Relaxed point defects in Mg3ZnTe4 (P-43m)

Each is one defect in a periodic cell, named by the atoms that it adds and removes. Nearby atoms may have rearranged, and its site needn't be the most stable one. Unless it was free, the lattice is the bulk crystal's, which may come from another functional.

Na in place of one Mg atom (Mg35NaTe48Zn12, atomic moments summing to 0.6 μB), relaxed in r2SCAN+rVV10:
96
Lattice="6.3521 12.7042 6.3521 6.3521 6.3521 -12.7042 -6.3521 12.7042 -6.3521" pbc="T T T"
Mg 3.166 12.706 -15.855
Mg -0.004 15.894 -15.863
Mg 3.161 19.06 -15.881
Te 1.535 17.524 -14.217
Te 4.792 20.593 -14.225
Te 4.824 26.958 -14.227
Mg 3.187 9.548 -12.688
Zn 0.002 12.703 -12.694
Zn 6.324 12.72 -12.701
Mg -3.18 15.868 -12.684
Mg 3.174 15.88 -12.69
Zn 6.335 19.052 -12.697
Mg 3.181 22.241 -12.663
Zn 6.355 25.411 -12.687
Zn -0.004 19.008 -12.636
Te 4.776 11.213 -11.214
Te 1.535 14.243 -11.152
Te 7.889 14.233 -11.155
Te 7.875 20.583 -11.153
Te -1.55 17.472 -11.102
Te 4.814 17.507 -11.147
Te 1.541 20.578 -11.142
Te 4.836 23.873 -11.131
Te 7.887 26.955 -11.143
Mg 0.009 9.522 -9.516
Mg -3.176 12.697 -9.518
Mg 3.199 12.693 -9.54
Mg 9.515 12.702 -9.495
Mg 0.019 15.86 -9.495
Mg 6.348 15.859 -9.513
Mg 3.18 19.045 -9.509
Mg 9.513 19.046 -9.519
Mg -0.002 22.229 -9.523
Mg 6.354 22.224 -9.507
Mg 3.177 25.408 -9.514
Na 6.337 9.496 -9.448
Te 1.547 11.166 -7.884
Te -1.538 14.234 -7.881
Te 4.809 14.233 -7.867
Te 1.542 17.514 -7.872
Te 7.879 17.507 -7.876
Te 4.813 20.586 -7.878
Te 11.143 20.578 -7.884
Te 1.538 23.864 -7.882
Te 7.877 23.864 -7.882
Te 4.814 26.951 -7.878
Te 7.962 11.249 -7.758
Te 4.698 7.755 -7.725
Mg -3.181 9.528 -6.339
Mg 3.153 9.543 -6.305
Zn 0.003 12.699 -6.346
Zn 6.362 12.731 -6.304
Mg -3.183 15.881 -6.344
Mg 3.173 15.871 -6.337
Mg 9.523 15.878 -6.334
Zn -0.007 19.047 -6.34
Zn 6.351 19.053 -6.335
Mg 3.179 22.229 -6.341
Te -4.765 14.156 -4.89
Te 1.508 7.884 -4.78
Te -1.537 11.166 -4.811
Te 4.809 11.179 -4.788
Te 1.528 14.242 -4.796
Te 7.887 14.279 -4.756
Te -1.552 17.522 -4.796
Te 4.804 17.516 -4.8
Te 11.162 17.522 -4.806
Te 1.54 20.586 -4.811
Te 7.899 20.591 -4.804
Te 4.819 23.865 -4.8
Mg 3.17 6.352 -3.154
Mg -0.016 9.55 -3.158
Mg 3.163 12.705 -3.156
Mg -0.02 15.878 -3.158
Mg 9.508 19.033 -3.158
Mg 3.17 19.053 -3.162
Mg -0.002 22.221 -3.184
Mg -0.009 3.169 -3.148
Mg 6.323 15.884 -3.147
Te 1.536 23.842 -1.554
Te 1.527 4.823 -1.523
Te -1.547 7.916 -1.548
Te 4.811 7.891 -1.526
Te 1.534 11.164 -1.52
Te 4.798 14.237 -1.514
Te 1.531 17.514 -1.526
Te 7.863 17.5 -1.504
Te 4.81 20.594 -1.526
Mg 3.168 9.522 0.016
Zn 6.348 12.694 0.01
Mg 3.159 15.875 0.02
Zn 6.329 19.048 0.024
Zn -0.001 25.387 -0.019
Te 4.805 11.161 1.55
Te 7.88 14.235 1.558
Te 4.796 17.508 1.566

Ge in place of one Te atom (GeMg18Te23Zn6, charge +2), relaxed in r2SCAN+rVV10:
48
Lattice="-6.3521 -6.3521 6.3521 -6.3521 6.3521 6.3521 -6.3521 0 -12.7042" pbc="T T T"
Te -7.873 -1.388 -11.12
Te -7.842 1.365 -7.805
Mg -9.127 -2.758 -6.66
Zn -12.674 0.123 -6.367
Mg -9.393 3.032 -6.287
Zn -6.229 0.027 -6.175
Ge -13.009 -5.289 -5.312
Te -11.166 1.585 -4.779
Te -7.84 -1.476 -4.679
Mg -13.055 -3.218 -3.21
Mg -12.664 3.245 -3.177
Mg -6.379 3.18 -3.161
Mg -9.608 0.012 -3.106
Mg -3.155 -0.021 -3.067
Te -17.101 -1.937 -1.93
Te -11.283 -1.662 -1.656
Te -4.849 -1.533 -1.535
Te -14.205 1.548 -1.544
Te -7.93 1.55 -1.529
Te -11.165 4.828 -1.467
Te -7.858 -4.676 -1.445
Zn -18.018 -0.315 -0.293
Mg -9.596 -3.09 0.031
Zn -12.617 -0.017 -0.037
Zn -6.409 -0.023 -0.014
Mg -9.495 3.184 0.062
Te -14.246 -1.496 1.493
Te -11.137 1.509 1.52
Te -4.833 1.505 1.474
Te -11.08 -4.761 1.648
Te -7.921 -1.523 1.583
Te -7.888 4.903 1.56
Mg -6.44 3.099 3.042
Mg -6.398 -3.164 3.215
Mg -9.526 0.021 3.228
Mg -3.282 0.031 3.22
Mg -12.639 3.131 3.161
Mg -15.452 -0.319 3.618
Te -11.269 -1.443 4.808
Te -7.903 1.614 4.837
Te -4.873 -1.537 4.859
Te -7.903 -4.764 4.976
Mg -9.665 -3.07 6.332
Mg -9.53 3.275 6.343
Zn -12.673 0.113 6.429
Te -7.879 -1.465 7.749
Te -11.129 1.642 7.949
Mg -9.413 0.081 9.403

Ge in place of one Te atom (GeMg18Te23Zn6, charge +4), relaxed in r2SCAN+rVV10:
48
Lattice="-6.3521 -6.3521 6.3521 -6.3521 6.3521 6.3521 -6.3521 0 -12.7042" pbc="T T T"
Te -7.993 1.447 -7.92
Mg -9.189 -2.843 -6.753
Zn -6.135 0.242 -6.582
Mg -9.662 3.109 -6.397
Te -11.208 1.474 -4.857
Te -4.833 1.5 -4.779
Te -7.902 -1.611 -4.659
Ge -9.737 -3.37 -3.421
Mg -12.722 3.1 -3.282
Mg -3.174 -0.008 -3.151
Mg -9.531 0.151 -3.181
Mg -6.385 3.129 -3.194
Mg -13.148 -2.86 -2.885
Te -7.996 -4.651 -1.65
Te -11.038 -1.63 -1.605
Te -14.264 1.454 -1.619
Te -4.787 -1.519 -1.52
Te -7.891 1.546 -1.533
Te -11.263 4.72 -1.544
Zn -6.358 -0.018 -0.022
Mg -9.545 3.125 -0.008
Mg -9.528 -3.173 0.193
Zn -12.925 0.216 0.216
Te -14.274 -1.637 1.433
Te -7.858 -1.53 1.544
Te -11.108 1.455 1.526
Te -4.886 1.544 1.493
Te -7.975 4.813 1.508
Te -1.594 -1.567 1.572
Mg -6.379 -3.217 3.145
Mg -3.329 -0.022 3.083
Mg -6.411 3.147 3.117
Mg -9.467 -0.045 3.208
Mg -12.471 3.15 3.18
Mg -15.531 -0.474 3.529
Te -11.199 -1.562 4.735
Te -4.827 4.793 4.737
Te -7.92 -4.786 4.804
Te -4.887 -1.566 4.797
Te -7.896 1.543 4.798
Zn -6.763 5.95 5.965
Mg -9.616 -3.219 6.328
Zn -6.398 0.002 6.306
Mg -9.528 3.149 6.313
Zn -12.474 -0.291 6.577
Te -7.963 -1.537 7.799
Te -11.216 1.569 7.825
Mg -9.628 0.002 9.412

Ge in place of one Te atom (GeMg18Te23Zn6, charge +3, atomic moments summing to 0.4 μB), relaxed in r2SCAN+rVV10:
48
Lattice="-6.3521 -6.3521 6.3521 -6.3521 6.3521 6.3521 -6.3521 0 -12.7042" pbc="T T T"
Te -7.949 1.484 -7.946
Mg -9.368 -3.024 -6.51
Zn -6.252 0.119 -6.499
Mg -9.607 3.112 -6.383
Te -7.831 -1.506 -4.783
Te -11.2 1.487 -4.842
Te -4.866 1.546 -4.819
Ge -9.572 -3.277 -3.263
Mg -3.222 0.009 -3.206
Mg -9.519 0.111 -3.176
Mg -12.726 3.11 -3.233
Mg -6.411 3.174 -3.19
Mg -12.939 -2.976 -2.996
Te -14.292 1.491 -1.571
Te -11.22 4.79 -1.602
Te -11.135 -1.515 -1.508
Te -4.791 -1.527 -1.531
Te -7.885 1.542 -1.531
Zn -6.359 -0.024 -0.02
Mg -9.546 3.167 -0.046
Mg -9.516 -3.17 0.128
Zn -12.834 0.098 0.099
Te -14.313 -1.571 1.473
Te -11.146 1.507 1.499
Te -4.858 1.51 1.516
Te -7.964 4.796 1.527
Te -7.866 -1.538 1.55
Mg -6.359 -3.221 3.144
Mg -3.28 -0.043 3.131
Mg -6.402 3.126 3.118
Mg -9.509 -0.015 3.169
Mg -12.547 3.171 3.177
Mg -15.746 -0.158 3.301
Te -11.168 -1.575 4.746
Te -4.821 4.764 4.744
Te -7.937 -4.805 4.779
Te -4.862 -1.594 4.828
Te -7.905 1.527 4.797
Te -14.216 1.563 4.826
Zn -6.805 5.897 5.917
Mg -9.598 -3.224 6.347
Zn -6.386 -0.004 6.309
Mg -9.562 3.118 6.32
Zn -12.575 -0.227 6.469
Te -7.914 -1.566 7.822
Te -11.205 1.512 7.851
Te -7.954 4.753 7.909
Mg -9.575 -0.025 9.448

Ge in place of one Te atom (GeMg36Te47Zn12, charge -2), relaxed in r2SCAN+rVV10:
96
Lattice="6.3521 12.7042 6.3521 6.3521 6.3521 -12.7042 -6.3521 12.7042 -6.3521" pbc="T T T"
Mg 3.006 19.171 -16.046
Te 1.538 17.5 -14.258
Zn -0.024 19.042 -12.763
Mg 3.155 22.215 -12.773
Mg 3.222 9.507 -12.73
Mg 3.152 15.876 -12.732
Te 4.794 11.165 -11.159
Te 1.531 14.238 -11.18
Te -1.552 17.514 -11.181
Te 4.806 17.505 -11.179
Te 1.525 20.588 -11.194
Te 4.793 23.847 -11.191
Mg 6.457 9.384 -9.677
Mg 3.165 12.688 -9.55
Mg 3.161 19.05 -9.556
Mg 6.325 28.616 -9.554
Mg -0.022 15.863 -9.546
Mg 6.341 15.863 -9.545
Mg 6.346 22.226 -9.545
Mg 3.174 25.401 -9.547
Te 4.788 7.905 -7.901
Te 1.522 11.162 -7.903
Te 7.841 11.151 -7.911
Te 4.798 14.236 -7.894
Te -1.549 14.256 -7.917
Te 1.533 17.513 -7.915
Te 7.884 17.5 -7.912
Te 4.802 20.586 -7.905
Te 7.884 23.85 -7.899
Te 1.529 23.862 -7.907
Te 4.807 26.934 -7.906
Mg 3.16 9.512 -6.375
Zn -0.06 12.691 -6.373
Zn 6.362 12.681 -6.368
Mg 3.153 15.867 -6.363
Zn 6.359 19.045 -6.364
Mg 3.17 22.23 -6.356
Zn 6.347 25.393 -6.362
Mg -3.328 15.736 -6.253
Mg 9.542 15.883 -6.343
Zn -0.016 19.033 -6.343
Zn -6.083 12.952 -6.083
Te -1.561 17.502 -4.867
Te 11.167 17.516 -4.854
Te 1.524 7.888 -4.822
Te -1.555 11.151 -4.811
Te 4.791 11.162 -4.819
Te 1.51 14.236 -4.828
Te 7.879 14.24 -4.818
Te 4.799 17.51 -4.824
Te 1.535 20.591 -4.828
Te 7.894 20.586 -4.826
Te 4.801 23.865 -4.819
Ge -4.747 14.338 -4.749
Mg 3.152 6.337 -3.188
Mg -0.03 9.524 -3.199
Mg 6.341 9.515 -3.2
Mg 3.148 12.698 -3.191
Mg -0.073 15.862 -3.199
Mg 6.351 15.879 -3.183
Mg -3.196 18.996 -3.197
Mg 3.158 19.048 -3.18
Mg 9.571 19.032 -3.203
Mg 0.012 22.235 -3.164
Mg 6.347 22.218 -3.188
Mg 3.151 25.383 -3.137
Te 1.541 4.813 -1.562
Te -1.553 7.877 -1.551
Te 4.81 7.884 -1.556
Te -1.571 14.196 -1.57
Te 4.801 14.235 -1.552
Te 1.512 17.495 -1.563
Te 7.888 17.516 -1.554
Te -1.567 20.574 -1.569
Te 1.525 11.153 -1.546
Te 4.798 20.584 -1.548
Te 1.5 23.868 -1.539
Zn -0.017 6.306 -0.016
Mg 3.16 9.512 -0.011
Zn -0.028 12.726 -0.028
Zn 6.341 12.693 0.005
Mg 3.159 15.876 -0.01
Mg 9.518 15.867 -0.008
Zn 6.344 19.045 -0.01
Zn -0.016 19.056 -0.018
Mg 3.152 22.266 -0.027
Te 1.528 7.872 1.527
Te 4.795 11.147 1.531
Te 1.532 14.229 1.528
Te 7.88 14.235 1.539
Te 4.807 17.501 1.526
Te 1.526 20.589 1.524
Mg 3.19 12.728 3.188
Mg 6.324 15.859 3.216
Mg 3.162 19.047 3.161
Te 4.821 14.205 4.819

Ge in place of one Te atom (GeMg36Te47Zn12, atomic moments summing to 0.9 μB), relaxed in r2SCAN+rVV10:
96
Lattice="6.3521 12.7042 6.3521 6.3521 6.3521 -12.7042 -6.3521 12.7042 -6.3521" pbc="T T T"
Mg 3.168 12.707 -15.866
Mg -0.018 15.908 -15.886
Te 1.547 17.587 -14.298
Te 4.811 14.241 -14.228
Te 4.827 20.639 -14.224
Te 4.807 26.962 -14.221
Zn -0.01 12.717 -12.688
Zn 6.347 12.687 -12.691
Mg 3.155 15.915 -12.734
Zn -0.001 19.056 -12.707
Zn 6.344 19.061 -12.7
Mg 3.18 22.25 -12.673
Zn 6.359 25.429 -12.685
Zn 6.313 6.424 -12.636
Te 4.838 11.117 -11.153
Te 7.88 14.242 -11.154
Te 1.54 14.263 -11.159
Te -1.542 17.517 -11.161
Te 4.798 17.524 -11.169
Te 1.536 20.596 -11.159
Te 7.873 20.603 -11.163
Te 4.819 23.889 -11.143
Te 7.892 26.968 -11.143
Mg -0.013 9.537 -9.516
Mg 6.444 9.507 -9.535
Mg 3.185 12.695 -9.533
Mg 9.53 12.726 -9.506
Mg -0.022 15.877 -9.504
Mg 6.334 15.885 -9.527
Mg 9.496 19.043 -9.54
Mg 3.172 19.06 -9.519
Mg 6.351 22.239 -9.511
Mg 3.173 25.42 -9.509
Te 4.841 7.897 -7.919
Te 1.541 11.167 -7.884
Te 7.903 11.173 -7.877
Te 4.805 14.242 -7.888
Te 1.535 17.515 -7.884
Te 7.868 17.516 -7.887
Te 4.803 20.603 -7.881
Te 11.106 20.582 -7.911
Te 1.532 23.87 -7.882
Te 7.882 23.882 -7.87
Te 4.816 26.968 -7.881
Te -1.577 14.244 -7.842
Mg 9.518 22.222 -6.354
Mg 3.165 3.179 -6.34
Zn -0.008 6.362 -6.33
Mg 3.186 9.522 -6.35
Zn 0.007 12.711 -6.339
Zn 6.339 12.703 -6.343
Mg 3.181 15.888 -6.343
Mg 9.502 15.882 -6.342
Zn 0.007 19.065 -6.346
Zn 6.344 19.064 -6.343
Mg 3.174 22.245 -6.335
Mg -3.168 15.85 -6.2
Ge -4.914 14.125 -4.934
Te 1.543 7.891 -4.785
Te -1.577 11.212 -4.805
Te 4.808 11.161 -4.801
Te 7.877 14.237 -4.8
Te 1.545 14.254 -4.798
Te -1.518 17.543 -4.773
Te 4.809 17.528 -4.797
Te 11.115 17.51 -4.812
Te 1.536 20.603 -4.803
Te 7.877 20.604 -4.798
Te 4.802 23.889 -4.79
Mg -0.026 9.545 -3.173
Mg 6.345 9.521 -3.163
Mg 3.179 12.708 -3.162
Mg -3.175 12.862 -3.208
Mg 0.033 15.905 -3.15
Mg 6.35 15.889 -3.163
Mg 3.181 19.077 -3.16
Mg 9.514 19.058 -3.169
Mg -0.01 22.237 -3.168
Mg 3.157 6.312 -3.137
Mg 3.14 25.397 -3.139
Te 1.544 4.748 -1.468
Te 4.801 7.88 -1.532
Te 1.528 11.171 -1.538
Te 4.812 14.251 -1.525
Te 1.56 17.541 -1.511
Te 7.882 17.531 -1.52
Te 4.807 20.617 -1.511
Te 1.488 23.882 -1.524
Mg 3.162 9.523 -0.001
Zn 6.347 12.705 0.016
Mg 3.183 15.886 0.025
Mg 3.142 22.266 -0.004
Te 4.796 11.158 1.536
Te 7.886 14.247 1.556
Te 4.821 17.522 1.569
Mg 6.334 15.857 3.209

Ge in place of one Te atom (GeMg36Te47Zn12, charge -1, atomic moments summing to 0.4 μB), relaxed in r2SCAN+rVV10:
96
Lattice="6.3521 12.7042 6.3521 6.3521 6.3521 -12.7042 -6.3521 12.7042 -6.3521" pbc="T T T"
Ge 1.353 20.645 -17.471
Mg -0.001 15.945 -15.905
Te 1.595 17.63 -14.365
Mg 3.156 15.933 -12.791
Zn 0.019 19.052 -12.751
Zn -0.006 12.724 -12.716
Mg -3.174 15.878 -12.7
Mg 3.176 22.239 -12.733
Te 4.778 11.179 -11.157
Te 1.542 14.288 -11.206
Te -1.526 17.52 -11.178
Te 4.808 17.508 -11.187
Te 1.549 20.596 -11.179
Te 4.814 23.873 -11.172
Mg 6.351 9.459 -9.565
Mg 3.161 12.727 -9.554
Mg -0.001 15.881 -9.536
Mg 6.345 15.859 -9.549
Mg 3.186 19.06 -9.545
Mg 0.005 22.217 -9.533
Mg 6.36 22.238 -9.535
Mg 3.186 25.42 -9.532
Te 4.766 7.885 -7.86
Te 1.564 11.152 -7.9
Te 7.86 11.157 -7.892
Te -1.514 14.223 -7.905
Te 4.812 14.236 -7.892
Te 1.555 17.512 -7.903
Te 7.88 17.495 -7.909
Te 4.819 20.597 -7.897
Te 11.133 20.573 -7.914
Te 1.547 23.869 -7.897
Te 7.887 23.877 -7.891
Te 4.825 26.975 -7.91
Mg -3.193 9.568 -6.375
Zn 0.014 12.681 -6.371
Zn 6.357 12.683 -6.352
Mg 3.184 15.875 -6.353
Mg 9.533 15.874 -6.353
Zn 0.002 19.029 -6.352
Zn 6.36 19.042 -6.361
Mg 9.544 22.223 -6.365
Zn -0.002 6.339 -6.338
Mg 3.155 9.501 -6.317
Mg 3.184 22.234 -6.348
Zn -6.231 12.876 -6.236
Mg -3.17 15.612 -6.129
Te 11.153 17.522 -4.857
Te 1.537 7.849 -4.764
Te -1.527 11.17 -4.826
Te 4.806 11.156 -4.802
Te 1.546 14.238 -4.816
Te 7.882 14.24 -4.813
Te -1.525 17.485 -4.82
Te 4.814 17.516 -4.808
Te 1.543 20.586 -4.822
Te 7.888 20.588 -4.821
Te 4.821 23.878 -4.816
Mg -3.179 12.947 -3.418
Mg -3.174 6.358 -3.178
Mg -0.019 9.524 -3.18
Mg 3.179 12.703 -3.171
Mg 0.028 15.896 -3.163
Mg 6.357 15.878 -3.171
Mg -3.18 19.007 -3.183
Mg 9.545 19.036 -3.193
Mg 3.186 19.068 -3.171
Mg 0.007 22.226 -3.174
Mg 6.357 22.228 -3.179
Mg 0.007 3.16 -3.119
Mg 3.155 6.267 -3.12
Mg 3.164 25.381 -3.148
Te -1.529 14.254 -1.563
Te -1.549 20.577 -1.556
Te -1.527 7.874 -1.533
Te 4.814 7.868 -1.548
Te 1.539 11.155 -1.546
Te 4.819 14.239 -1.531
Te 1.564 17.532 -1.52
Te 7.888 17.516 -1.536
Te 4.819 20.601 -1.526
Te 1.5 23.872 -1.546
Te 1.599 4.689 -1.423
Zn 0.008 6.295 0
Mg 3.174 9.506 -0.009
Zn -0.013 12.705 -0.025
Zn 6.366 12.699 0.016
Mg 3.188 15.877 0.018
Zn 0.007 19.078 0.007
Te 1.544 7.867 1.533
Te 4.808 11.148 1.527
Te 1.526 14.235 1.523
Te 1.548 20.618 1.543
Te 7.899 14.243 1.554
Te 4.828 17.502 1.564
Mg 3.167 12.699 3.164

Ge in place of one Te atom (GeMg36Te47Zn12, charge +1, atomic moments summing to 1.4 μB), relaxed in r2SCAN+rVV10:
96
Lattice="6.3521 12.7042 6.3521 6.3521 6.3521 -12.7042 -6.3521 12.7042 -6.3521" pbc="T T T"
Mg 3.176 12.708 -15.87
Mg 0.013 15.852 -15.857
Te 1.524 17.545 -14.25
Te 4.817 14.245 -14.235
Te 4.823 26.958 -14.22
Mg 3.138 9.545 -12.682
Zn -0.001 12.708 -12.694
Zn 6.368 12.733 -12.685
Mg 3.187 15.891 -12.698
Zn 0.013 19.063 -12.663
Zn 6.359 19.057 -12.693
Mg 3.185 22.238 -12.679
Zn 6.358 25.407 -12.692
Te 4.841 11.148 -11.177
Te 1.543 14.248 -11.158
Te -1.539 17.514 -11.154
Te 4.819 17.524 -11.155
Te 7.89 20.609 -11.158
Te 4.818 23.878 -11.157
Te 7.891 26.947 -11.153
Te 7.905 14.257 -11.146
Te 1.551 20.605 -11.148
Mg 3.137 6.367 -9.505
Mg -0.004 9.529 -9.519
Mg 6.323 9.567 -9.476
Mg 3.19 12.707 -9.518
Mg 9.537 12.728 -9.514
Mg 0.005 15.887 -9.511
Mg 6.36 15.889 -9.514
Mg 3.185 19.061 -9.515
Mg 9.515 19.052 -9.532
Mg 0.006 22.239 -9.515
Mg 6.347 22.237 -9.521
Mg 3.179 25.404 -9.518
Te 4.836 7.869 -7.896
Te 1.549 11.162 -7.89
Te 7.915 11.16 -7.893
Te -1.55 14.219 -7.862
Te 4.823 14.247 -7.883
Te 1.541 17.526 -7.876
Te 7.898 17.53 -7.873
Te 4.817 20.601 -7.884
Te 11.163 20.632 -7.876
Te 1.543 23.875 -7.883
Te 7.885 23.881 -7.888
Te 4.809 26.949 -7.879
Mg -3.125 15.923 -6.378
Zn 12.592 18.962 -6.441
Mg 3.178 22.234 -6.353
Mg 3.173 3.176 -6.343
Zn -0.001 6.352 -6.341
Mg -3.167 9.5 -6.33
Mg 3.188 9.537 -6.34
Zn 0.041 12.711 -6.338
Zn 6.36 12.711 -6.344
Mg 3.185 15.889 -6.342
Mg 9.519 15.878 -6.349
Zn 0.006 19.066 -6.338
Zn 6.345 19.059 -6.344
Ge -4.916 14.139 -4.918
Te 1.543 7.892 -4.802
Te -1.547 11.191 -4.829
Te 4.825 11.173 -4.805
Te 7.898 14.245 -4.799
Te 1.553 14.255 -4.797
Te -1.544 17.513 -4.785
Te 4.815 17.522 -4.803
Te 11.169 17.527 -4.766
Te 1.546 20.601 -4.795
Te 7.881 20.597 -4.804
Te 4.815 23.867 -4.807
Mg 0.009 3.187 -3.198
Mg 3.184 6.352 -3.159
Mg 0.003 9.537 -3.161
Mg 3.185 12.709 -3.163
Mg 0.023 15.887 -3.163
Mg 6.343 15.88 -3.168
Mg 3.18 19.052 -3.167
Mg -0.009 22.228 -3.173
Mg 3.183 25.419 -3.2
Mg -3.129 12.677 -3.131
Te 1.522 4.795 -1.507
Te 4.816 7.894 -1.525
Te 1.544 11.172 -1.529
Te 4.815 14.248 -1.528
Te -1.541 14.264 -1.54
Te 1.542 17.525 -1.527
Te 7.884 17.513 -1.528
Te 4.815 20.595 -1.531
Te 1.567 23.881 -1.519
Mg 3.185 9.538 0.013
Zn 6.355 12.706 0.002
Mg 3.178 15.884 0.003
Te 7.889 14.245 1.544
Te 4.806 17.526 1.549
Te 4.823 11.178 1.557

Sn in place of one Te atom (Mg18SnTe23Zn6, charge +2), relaxed in r2SCAN+rVV10:
48
Lattice="-6.3521 -6.3521 6.3521 -6.3521 6.3521 6.3521 -6.3521 0 -12.7042" pbc="T T T"
Zn -6.736 -0.282 -11.4
Te -8.379 -1.993 -10.663
Te -7.882 1.508 -7.886
Mg -9.451 -3.104 -6.735
Sn -11.638 -5.234 -6.553
Zn -6.348 -0.004 -6.273
Mg -9.525 3.197 -6.346
Te -7.963 -1.615 -4.911
Te -4.764 1.511 -4.807
Te -11.133 1.571 -4.819
Mg -6.317 -3.091 -3.229
Mg -9.47 0.012 -3.243
Mg -3.103 -0.045 -3.2
Mg -12.635 3.026 -3.058
Mg -12.998 -2.794 -2.805
Te -4.822 -1.447 -1.557
Te -7.892 1.587 -1.605
Te -11.208 4.867 -1.578
Te -11.031 -1.504 -1.504
Te -17.472 -1.447 -1.533
Te -14.138 1.361 -1.492
Mg -9.487 -3.196 0.047
Zn -6.368 0.096 -0.032
Mg -9.544 3.172 -0.05
Zn -12.547 -0.01 0.109
Te -14.176 -1.567 1.513
Te -7.894 -1.449 1.477
Te -4.818 1.633 1.512
Te -7.895 4.819 1.452
Te -11.104 1.594 1.58
Mg -6.37 -3.07 3.063
Mg -6.377 3.273 3.144
Mg -12.618 -3.19 3.171
Mg -9.453 0.055 3.191
Mg -3.376 0.112 3.272
Mg -15.444 -0.318 3.55
Te -7.813 -4.749 4.757
Te -11.12 -1.498 4.775
Te -4.972 -1.443 4.844
Te -14.135 1.639 4.838
Te -7.868 1.645 4.823
Mg -9.522 -3.161 6.294
Zn -12.658 -0.01 6.344
Mg -9.687 3.118 6.262
Zn -6.396 0.126 6.396
Te -7.857 -1.559 7.826
Te -11.198 1.502 7.917
Mg -9.468 -0.006 9.453

Sn in place of one Te atom (Mg18SnTe23Zn6, charge +4), relaxed in r2SCAN+rVV10:
48
Lattice="-6.3521 -6.3521 6.3521 -6.3521 6.3521 6.3521 -6.3521 0 -12.7042" pbc="T T T"
Te -7.898 -1.529 -11.143
Mg -9.571 -0.008 -9.355
Te -7.816 1.498 -7.872
Te -11.159 -1.637 -7.768
Mg -9.03 -2.82 -6.575
Zn -12.621 0.037 -6.293
Zn -6.199 0.086 -6.289
Mg -9.436 3.162 -6.328
Sn -12.205 -6.034 -5.98
Te -14.154 -1.539 -4.813
Te -11.092 1.568 -4.823
Te -7.704 -1.42 -4.707
Mg -3.101 -0.062 -3.327
Mg -15.78 0.009 -3.167
Mg -9.455 0.079 -3.173
Mg -12.563 3.078 -3.097
Mg -12.881 -2.872 -2.836
Te -7.822 1.62 -1.577
Te -11.143 4.908 -1.599
Te -17.429 -1.537 -1.524
Te -11.007 -1.476 -1.51
Te -4.731 -1.482 -1.483
Te -14.152 1.493 -1.488
Mg -9.489 3.221 -0.063
Mg -9.434 -3.134 0.023
Zn -6.48 0.049 -0.003
Zn -3.142 0.013 0.029
Zn -12.523 0.033 0.06
Te -11.035 -4.753 1.55
Te -14.142 -1.51 1.478
Te -4.745 1.528 1.541
Te -11.007 1.577 1.532
Te -7.789 4.801 1.462
Te -7.826 -1.522 1.577
Mg -12.606 -3.15 3.141
Mg -6.23 -3.122 3.101
Mg -12.595 3.12 3.099
Mg -9.445 0.02 3.191
Mg -6.386 3.266 3.232
Mg -15.372 -0.27 3.537
Te -11.118 -1.487 4.781
Te -7.765 1.507 4.81
Te -7.862 -4.842 4.855
Te -14.067 1.659 4.886
Mg -9.482 3.016 6.309
Mg -9.521 -3.026 6.357
Zn -12.584 0.028 6.364
Te -11.083 1.514 7.949

Sn in place of one Te atom (Mg36SnTe47Zn12, charge -2), relaxed in r2SCAN+rVV10:
96
Lattice="6.3521 12.7042 6.3521 6.3521 6.3521 -12.7042 -6.3521 12.7042 -6.3521" pbc="T T T"
Mg 3.098 19.076 -15.955
Te 1.525 17.473 -14.226
Zn -0.023 19.048 -12.756
Mg 3.152 22.217 -12.771
Mg 3.157 15.864 -12.715
Te 4.764 11.197 -11.172
Te 1.527 14.233 -11.185
Te -1.553 17.514 -11.184
Te 4.81 17.504 -11.178
Te 1.527 20.59 -11.193
Te 4.791 23.848 -11.188
Mg 6.37 9.476 -9.589
Mg -0.007 15.872 -9.563
Mg 3.167 19.052 -9.559
Mg 6.325 28.607 -9.552
Mg 3.149 12.702 -9.543
Mg 6.337 15.857 -9.544
Mg 6.347 22.227 -9.544
Mg 3.173 25.401 -9.542
Te 4.757 7.897 -7.872
Te 1.519 11.162 -7.905
Te 7.838 11.187 -7.874
Te -1.52 14.249 -7.95
Te 4.792 14.241 -7.891
Te 1.541 17.515 -7.922
Te 7.877 17.492 -7.913
Te 4.805 20.585 -7.906
Te 7.884 23.85 -7.9
Te 1.529 23.86 -7.907
Te 4.805 26.931 -7.902
Mg 3.142 9.521 -6.359
Zn -0.054 12.697 -6.375
Mg 3.15 15.871 -6.361
Mg 9.518 15.856 -6.351
Zn 6.357 19.04 -6.363
Zn 0.006 19.051 -6.36
Mg 3.18 22.235 -6.361
Mg 9.569 22.207 -6.379
Zn 6.346 25.389 -6.363
Zn 6.344 12.702 -6.343
Mg -3.243 15.83 -6.344
Zn -6.161 12.854 -6.162
Te -1.527 17.537 -4.869
Te 1.519 7.883 -4.826
Te -1.523 11.123 -4.825
Te 4.783 11.163 -4.811
Te 1.511 14.238 -4.826
Te 7.867 14.243 -4.795
Te 4.797 17.508 -4.822
Te 11.131 17.475 -4.848
Te 1.554 20.592 -4.839
Te 7.893 20.582 -4.828
Te 4.804 23.865 -4.818
Sn -4.735 14.341 -4.739
Mg 3.16 6.351 -3.204
Mg -0.012 9.513 -3.195
Mg 6.342 9.518 -3.201
Mg 3.144 12.7 -3.185
Mg -0.073 15.863 -3.204
Mg 6.343 15.885 -3.171
Mg -3.201 18.993 -3.201
Mg 3.16 19.048 -3.18
Mg 9.566 19.029 -3.203
Mg 0.003 22.208 -3.187
Mg 6.348 22.216 -3.189
Mg 3.149 25.38 -3.141
Te 1.526 4.846 -1.595
Te -1.558 7.886 -1.558
Te 4.813 7.888 -1.561
Te 1.512 17.494 -1.565
Te -1.569 20.565 -1.57
Te 1.505 23.827 -1.573
Te 1.526 11.152 -1.541
Te -1.544 14.202 -1.543
Te 4.798 14.233 -1.547
Te 7.887 17.514 -1.548
Te 4.8 20.581 -1.549
Zn -0.025 6.321 -0.024
Mg 3.16 9.505 -0.015
Zn -0.016 12.725 -0.016
Zn 6.34 12.688 0.004
Mg 3.157 15.875 -0.009
Mg 9.516 15.864 -0.005
Zn -0.016 19.05 -0.016
Zn 6.341 19.04 -0.009
Mg 3.153 22.257 -0.026
Te 1.525 7.871 1.525
Te 4.793 11.139 1.525
Te 1.535 14.233 1.534
Te 7.877 14.23 1.539
Te 4.803 17.5 1.526
Te 1.524 20.586 1.524
Mg 3.177 12.713 3.175
Mg 6.321 15.855 3.21
Mg 3.161 19.045 3.16
Te 4.796 14.203 4.794
